Relaxed surfaces of HfIrGa5 (P4/mmm)

Miller indices refer to the conventional cell with roughly a = 4.2 Å, c = 6.6 Å. A slab's termination, or an adsorbate's site, needn't be the most stable one. Unless it was free, the lattice is the bulk crystal's, which may come from another functional.

A (112) slab (25 Ga, 5 Hf and 5 Ir atoms), relaxed in r2SCAN:
35
Lattice="5.9775 0 0 0 8.9063 0 0 0 24.2364" pbc="T T F"
Ga 1.47 2.404 7.309
Ga 4.508 2.404 7.309
Ga 2.989 4.848 7.556
Ga 1.495 7.334 7.596
Ga 4.483 7.334 7.596
Ir 2.989 0.474 7.757
Hf 0 4.831 7.883
Ga 1.449 0.379 9.618
Ga 4.528 0.379 9.618
Ga 0 2.821 9.879
Ir 0 7.269 9.913
Hf 2.989 2.791 10.073
Ga 1.57 5.315 10.054
Ga 4.408 5.315 10.054
Ga 1.476 7.331 11.897
Ga 4.502 7.331 11.897
Hf 0 0.883 12.118
Ga 2.989 0.883 12.118
Ir 2.989 5.336 12.118
Ga 1.476 3.341 12.339
Ga 4.502 3.341 12.339
Ga 1.57 5.357 14.183
Ga 4.408 5.357 14.183
Hf 2.989 7.88 14.164
Ir 0 3.403 14.323
Ga 0 7.85 14.358
Ga 1.449 1.386 14.618
Ga 4.528 1.386 14.618
Hf 0 5.841 16.353
Ir 2.989 1.291 16.479
Ga 1.495 3.338 16.641
Ga 4.483 3.338 16.641
Ga 2.989 5.823 16.681
Ga 1.47 8.268 16.928
Ga 4.508 8.268 16.928

A (100) slab (40 Ga, 8 Hf and 8 Ir atoms), relaxed in r2SCAN:
56
Lattice="4.2267 0 0 0 13.2047 0 0 0 31.9069" pbc="T T F"
Ga 0 4.792 7.481
Ga 2.113 6.602 7.547
Ga 0 8.413 7.481
Ga 2.113 1.883 9.259
Ga 2.113 11.322 9.259
Ir 0 3.238 9.513
Ga 2.113 4.628 9.509
Ga 2.113 8.577 9.509
Ir 0 9.966 9.513
Hf 0 0 9.843
Hf 0 6.602 9.892
Ga 2.113 0 11.722
Ga 0 1.965 11.692
Ga 0 4.588 11.667
Ga 0 8.617 11.667
Ga 0 11.24 11.692
Ga 2.113 6.602 11.786
Ga 2.113 1.936 13.805
Ir 0 3.314 13.816
Ir 0 9.891 13.816
Ga 2.113 11.269 13.805
Hf 0 0 13.859
Ga 2.113 4.674 13.851
Hf 0 6.602 13.883
Ga 2.113 8.531 13.851
Ga 2.113 0 15.941
Ga 0 1.947 15.942
Ga 0 11.258 15.942
Ga 0 4.655 15.965
Ga 2.113 6.602 15.966
Ga 0 8.549 15.965
Hf 0 0 18.024
Hf 0 6.602 18.047
Ga 2.113 1.929 18.055
Ir 0 3.289 18.091
Ga 2.113 4.666 18.102
Ga 2.113 8.539 18.102
Ir 0 9.916 18.091
Ga 2.113 11.276 18.055
Ga 2.113 0 20.12
Ga 0 2.014 20.24
Ga 0 4.637 20.215
Ga 2.113 6.602 20.185
Ga 0 8.568 20.215
Ga 0 11.19 20.24
Hf 0 0 22.015
Hf 0 6.602 22.063
Ga 2.113 1.975 22.398
Ir 0 3.364 22.394
Ir 0 9.841 22.394
Ga 2.113 11.23 22.398
Ga 2.113 4.719 22.648
Ga 2.113 8.485 22.648
Ga 2.113 0 24.36
Ga 0 1.811 24.426
Ga 0 11.394 24.426

A (101) slab (20 Ga, 4 Hf and 4 Ir atoms), relaxed in r2SCAN with the first 11 atoms held:
28
Lattice="4.2267 0 0 0 7.8394 0 0 0 28.4993" pbc="T T F"
Ga 2.113 2.142 12.1
Ir 0 6.062 12.1
Ga 2.113 7.217 12.84
Ga 0 3.767 13.14
Hf 0 1.003 13.88
Ga 0 6.078 14.619
Ga 2.113 2.628 14.92
Ir 0 3.783 15.66
Ga 2.113 7.703 15.66
Ga 2.113 4.938 16.399
Ga 0 1.488 16.7
Ga 0 2.77 7.401
Ga 2.113 7.15 7.997
Ga 2.113 4.364 8.42
Ir 0 0.504 8.58
Ga 2.113 1.769 9.194
Ga 0 5.924 9.409
Hf 0 3.247 10.49
Ga 0 0.462 11.014
Ga 2.113 4.964 11.287
Hf 0 6.612 17.351
Ga 0 3.762 18.089
Ga 2.113 0.384 18.641
Ga 2.113 5.515 19.223
Ir 0 1.551 19.323
Ga 2.113 2.531 20.334
Ga 0 7.132 20.446
Hf 0 4.33 20.583

A (102) slab (40 Ga, 8 Hf and 8 Ir atoms), relaxed in r2SCAN:
56
Lattice="8.4534 0 0 0 10.7262 0 0 0 25.4068" pbc="T T F"
Ga 2.113 9.005 7.637
Ga 6.34 1.539 7.806
Ga 2.113 1.092 7.954
Ga 0.008 4.631 8.368
Ga 4.219 4.631 8.368
Ga 4.27 10.272 8.692
Ga 8.41 10.272 8.692
Ir 0 2.154 8.83
Ir 4.227 2.154 8.83
Hf 0.168 7.422 8.997
Hf 4.059 7.422 8.997
Ga 2.113 3.051 9.807
Ga 6.34 3.154 9.888
Ga 6.34 5.812 9.858
Ga 2.113 5.706 10.099
Ga 6.34 8.674 10.054
Ga 2.113 8.742 10.332
Ga 0.002 1.142 11.042
Ga 4.225 1.142 11.042
Ir 4.25 9.38 11.375
Ir 8.43 9.38 11.375
Hf 0.053 3.966 11.579
Hf 4.173 3.966 11.579
Ga 4.271 6.872 11.65
Ga 8.409 6.872 11.65
Ga 6.34 10.192 12.416
Ga 2.113 10.252 12.46
Ga 2.113 2.374 12.737
Ga 6.34 2.423 12.669
Ga 6.34 5.271 12.946
Ga 2.113 5.331 12.991
Hf 4.28 0.83 13.828
Hf 8.4 0.83 13.828
Ga 0.045 8.651 13.757
Ga 4.182 8.651 13.757
Ir 0.024 6.143 14.031
Ir 4.203 6.143 14.031
Ga 4.228 3.655 14.364
Ga 8.452 3.655 14.364
Ga 6.34 6.781 15.075
Ga 6.34 9.817 15.307
Ga 2.113 6.849 15.353
Ga 2.113 1.643 15.519
Ga 2.113 9.711 15.549
Ga 6.34 1.746 15.599
Hf 4.395 8.101 16.41
Hf 8.286 8.101 16.41
Ir 0 2.643 16.577
Ir 4.227 2.643 16.577
Ga 0.044 5.251 16.715
Ga 4.183 5.251 16.715
Ga 4.234 0.166 17.039
Ga 8.446 0.166 17.039
Ga 6.34 3.705 17.453
Ga 2.113 3.258 17.601
Ga 6.34 6.518 17.77
